Relaxed structures: Fm-3m Ag(111) on Fm-3m La(111)

12 cells of Ag(111) on 7 of La(111), with [1-21] along [2-31]; the film is strained by −1.7% and −1.7% in the plane and +1.5% along its normal. The learned potential PET-MAD placed the film on the substrate, for up to three pairs of terminations. DFT then relaxed up to 6 Å on each side of the interface, with the rest of the substrate held and the rest of the film rigid, and the same atoms of each slab alone.

The interface (Ag60La28), relaxed in r2SCAN+rVV10:
88
Lattice="-1.8578 9.6535 0 -7.4313 -6.4357 0 0 0 34.56" pbc="T T F"
La -5.57 -3.228 6.871
La -7.428 -0.01 6.871
La -3.712 -0.01 6.871
La -9.286 3.208 6.871
La -5.57 3.208 6.871
La -1.854 3.208 6.871
La -3.712 6.426 6.871
La -7.425 -2.156 9.666
La -3.709 -2.156 9.666
La -5.567 1.062 9.666
La -1.851 1.062 9.666
La -7.425 4.279 9.666
La -3.709 4.279 9.666
La -1.851 7.497 9.666
La -1.857 -1.265 12.645
La -7.415 1.935 12.645
La -3.701 1.934 12.636
La -7.414 -4.478 12.659
La -5.575 -1.284 12.677
La -5.575 5.164 12.666
La -1.874 5.158 12.661
La -3.666 -2.283 15.615
La -7.446 -2.228 15.633
La -5.503 0.946 15.564
La -1.842 0.962 15.57
La -7.426 4.076 15.614
La -3.717 4.115 15.559
La -1.84 7.364 15.557
Ag -3.43 0.454 18.283
Ag -7.952 2.045 18.305
Ag -5.2 2.66 18.285
Ag -2.389 3.076 18.272
Ag -1.531 5.758 18.324
Ag -3.384 8.028 18.296
Ag -6.226 -0.142 18.388
Ag -0.464 0.956 18.37
Ag -4.294 5.387 18.352
Ag -4.352 -2.178 18.547
Ag -6.996 4.801 18.52
Ag -7.064 -2.84 18.556
Ag -2.092 1.507 20.749
Ag -3.946 3.654 20.744
Ag -3.003 -1.147 20.809
Ag -7.681 0.434 20.784
Ag -4.879 0.979 20.755
Ag -6.725 3.095 20.792
Ag -1.193 4.19 20.816
Ag -3.018 6.35 20.77
Ag -2.083 9.004 20.769
Ag -6.735 -4.417 20.869
Ag -5.822 -1.694 20.879
Ag -5.782 5.806 20.863
Ag -5.479 -3.342 23.188
Ag -7.337 -1.197 23.188
Ag -4.55 -0.661 23.188
Ag -1.763 -0.124 23.188
Ag -6.408 1.485 23.188
Ag -3.621 2.021 23.188
Ag -0.834 2.557 23.188
Ag -8.265 3.63 23.188
Ag -5.479 4.166 23.188
Ag -2.692 4.702 23.188
Ag -4.55 6.848 23.188
Ag -1.763 7.384 23.188
Ag -7.022 -2.808 25.572
Ag -4.236 -2.272 25.572
Ag -6.093 -0.126 25.572
Ag -3.307 0.41 25.572
Ag -0.52 0.946 25.572
Ag -7.951 2.019 25.572
Ag -5.164 2.555 25.572
Ag -2.378 3.091 25.572
Ag -7.022 4.7 25.572
Ag -4.236 5.237 25.572
Ag -1.449 5.773 25.572
Ag -3.307 7.918 25.572
Ag -6.715 -4.417 27.969
Ag -5.786 -1.735 27.969
Ag -2.999 -1.199 27.969
Ag -7.644 0.41 27.969
Ag -4.857 0.946 27.969
Ag -2.071 1.483 27.969
Ag -6.715 3.092 27.969
Ag -3.928 3.628 27.969
Ag -1.142 4.164 27.969
Ag -5.786 5.773 27.969
Ag -3 6.309 27.969
Ag -2.071 8.991 27.969

The slab of Fm-3m La(111) alone (La28), relaxed in r2SCAN+rVV10:
28
Lattice="-1.8578 9.6535 0 -7.4313 -6.4357 0 0 0 21.6" pbc="T T F"
La -5.57 -3.228 6.511
La -7.428 -0.01 6.511
La -3.712 -0.01 6.511
La -9.286 3.208 6.511
La -5.57 3.208 6.511
La -1.854 3.208 6.511
La -3.712 6.426 6.511
La -7.425 -2.156 9.305
La -3.709 -2.156 9.305
La -5.567 1.062 9.305
La -1.851 1.062 9.305
La -7.425 4.279 9.305
La -3.709 4.279 9.305
La -1.851 7.497 9.305
La -7.786 -4.173 12.371
La -5.917 -0.976 12.374
La -2.208 -0.973 12.377
La -4.064 2.241 12.361
La -7.778 2.252 12.364
La -5.923 5.447 12.355
La -2.208 5.466 12.398
La -5.721 -3.343 15.175
La -7.573 -0.098 15.191
La -3.891 -0.1 15.173
La -0.155 -0.11 15.179
La -5.726 3.094 15.163
La -2.032 3.107 15.189
La -3.902 6.341 15.184

The strained slab of Fm-3m Ag(111) alone (Ag60), relaxed in r2SCAN+rVV10:
60
Lattice="-1.8578 9.6535 0 -7.4313 -6.4357 0 0 0 23.04" pbc="T T F"
Ag -7.806 -4.059 6.742
Ag -5.02 -3.522 6.742
Ag -6.875 -1.377 6.739
Ag -4.09 -0.838 6.737
Ag -1.304 -0.302 6.74
Ag -8.736 0.769 6.748
Ag -5.947 1.302 6.742
Ag -3.163 1.843 6.742
Ag -7.805 3.449 6.742
Ag -5.022 3.987 6.739
Ag -2.231 4.523 6.743
Ag -4.092 6.672 6.743
Ag -7.492 -5.672 9.145
Ag -6.565 -2.989 9.143
Ag -3.78 -2.452 9.143
Ag -8.425 -0.844 9.144
Ag -5.638 -0.307 9.143
Ag -2.849 0.227 9.14
Ag -7.494 1.837 9.144
Ag -4.705 2.374 9.145
Ag -1.919 2.908 9.144
Ag -6.563 4.519 9.142
Ag -3.778 5.057 9.14
Ag -2.851 7.739 9.145
Ag -6.254 -4.595 11.523
Ag -8.112 -2.449 11.523
Ag -5.325 -1.913 11.523
Ag -2.539 -1.377 11.523
Ag -7.183 0.232 11.523
Ag -4.396 0.768 11.523
Ag -1.61 1.305 11.523
Ag -9.041 2.377 11.523
Ag -6.254 2.914 11.523
Ag -3.468 3.45 11.523
Ag -5.325 5.595 11.523
Ag -2.539 6.132 11.523
Ag -7.798 -4.06 13.906
Ag -5.011 -3.524 13.906
Ag -6.869 -1.379 13.906
Ag -4.082 -0.843 13.906
Ag -1.295 -0.306 13.906
Ag -8.726 0.766 13.906
Ag -5.94 1.303 13.906
Ag -3.153 1.839 13.906
Ag -7.798 3.448 13.906
Ag -5.011 3.984 13.906
Ag -2.224 4.521 13.906
Ag -4.082 6.666 13.906
Ag -7.49 -5.669 16.303
Ag -6.562 -2.987 16.303
Ag -3.775 -2.451 16.303
Ag -8.419 -0.842 16.303
Ag -5.633 -0.306 16.303
Ag -2.846 0.23 16.303
Ag -7.491 1.839 16.303
Ag -4.704 2.375 16.303
Ag -1.917 2.912 16.303
Ag -6.562 4.521 16.303
Ag -3.775 5.057 16.303
Ag -2.846 7.739 16.303
